Relaxed structures from a DFT study of O on P's site in In4AsP3 (P-43m)

They can include metastable forms and reference structures, such as a clean host or a free molecule. Learned potentials proposed many of the starting structures, and made any amorphous part.

A periodic cell (As6In24OP17, charge +2, net moment 1 μB), relaxed in DD-RSH-CAM:
48
Lattice="-5.9341 -5.9341 5.9341 -5.9341 5.9341 5.9341 -5.9341 0 -11.8683" pbc="T T T"
P -8.731 0.092 -8.967
In -10.219 -1.489 -7.553
In -7.238 1.378 -7.314
P -8.733 -2.974 -6.106
P -8.84 2.934 -6.063
As -11.753 0.012 -6.043
As -5.96 -0.112 -5.679
In -9.902 -4.825 -4.907
In -10.267 1.477 -4.472
In -7.514 -1.636 -4.304
In -4.462 1.522 -4.308
P -11.733 3.035 -3.096
P -6.104 2.994 -2.994
P -9.028 -0.145 -2.922
P -2.967 -0.019 -2.944
P -9.923 -4.897 -2.422
O -11.069 -3.762 -2.031
In -13.218 1.524 -1.716
In -4.44 -1.55 -1.529
In -7.541 1.462 -1.522
In -10.448 4.554 -1.496
In -7.562 -4.337 -1.421
In -10.291 -1.711 -1.314
As -11.916 -0.057 -0.09
As -5.922 0.017 -0.059
P -8.972 3.008 -0.084
P -8.821 -2.941 0.279
In -13.493 -1.462 1.446
In -10.398 1.499 1.432
In -4.39 1.496 1.447
In -7.504 4.421 1.46
In -7.372 -1.362 1.598
P -5.952 2.931 2.843
P -5.862 -2.907 2.931
P -8.949 0.056 2.973
P -11.893 2.867 2.998
In -7.38 -4.393 4.319
In -10.474 -1.487 4.329
In -4.423 4.33 4.274
In -7.434 1.547 4.379
P -8.943 -2.991 5.787
As -11.955 -0.008 5.88
P -8.882 2.965 5.914
In -7.744 -1.19 7.006
In -10.416 1.528 7.35
In -7.392 4.429 7.364
P -8.913 0.028 8.839
As -11.847 -0.062 11.703
